Relaxed surfaces of Te4Sb (R-3m)

Miller indices refer to the conventional cell with roughly a = 4.3 Å, c = 59.6 Å. A slab's termination, or an adsorbate's site, needn't be the most stable one. Unless it was free, the lattice is the bulk crystal's, which may come from another functional.

A (0001) slab (2 Sb and 8 Te atoms), relaxed in r2SCAN+rVV10 with the first 4 atoms held:
10
Lattice="4.4563 0 0 -2.2282 3.8593 0 0 0 30.5943" pbc="T T F"
Sb 0 0 12.507
Te 0 2.573 14.173
Te 2.228 1.286 16.27
Te 0 0 18
Te 0 0 7.175
Sb 0 2.573 8.753
Te 2.228 1.286 10.668
Te 0 2.573 19.916
Te 2.228 1.286 21.72
Te 0 0 23.317

A (0001) slab (4 Sb and 16 Te atoms), relaxed in r2SCAN+rVV10 with the first 10 atoms held:
20
Lattice="4.4563 0 0 0 7.7186 0 0 0 32.6907" pbc="T T F"
Te 0 0 12.829
Te 2.228 3.859 12.829
Sb 0 2.573 14.495
Sb 2.228 6.432 14.495
Te 2.228 1.286 16.345
Te 0 5.146 16.345
Sb 0 0 18.196
Sb 2.228 3.859 18.196
Te 0 2.573 19.862
Te 2.228 6.432 19.862
Te 0 6.7 7.032
Te 2.228 5.17 8.599
Te 0 1.206 8.679
Te 0 4.208 10.262
Te 2.228 0.662 10.525
Te 2.228 1.911 22.165
Te 0 6.084 22.429
Te 0 1.367 24.012
Te 2.228 5.121 24.091
Te 0 3.591 25.659
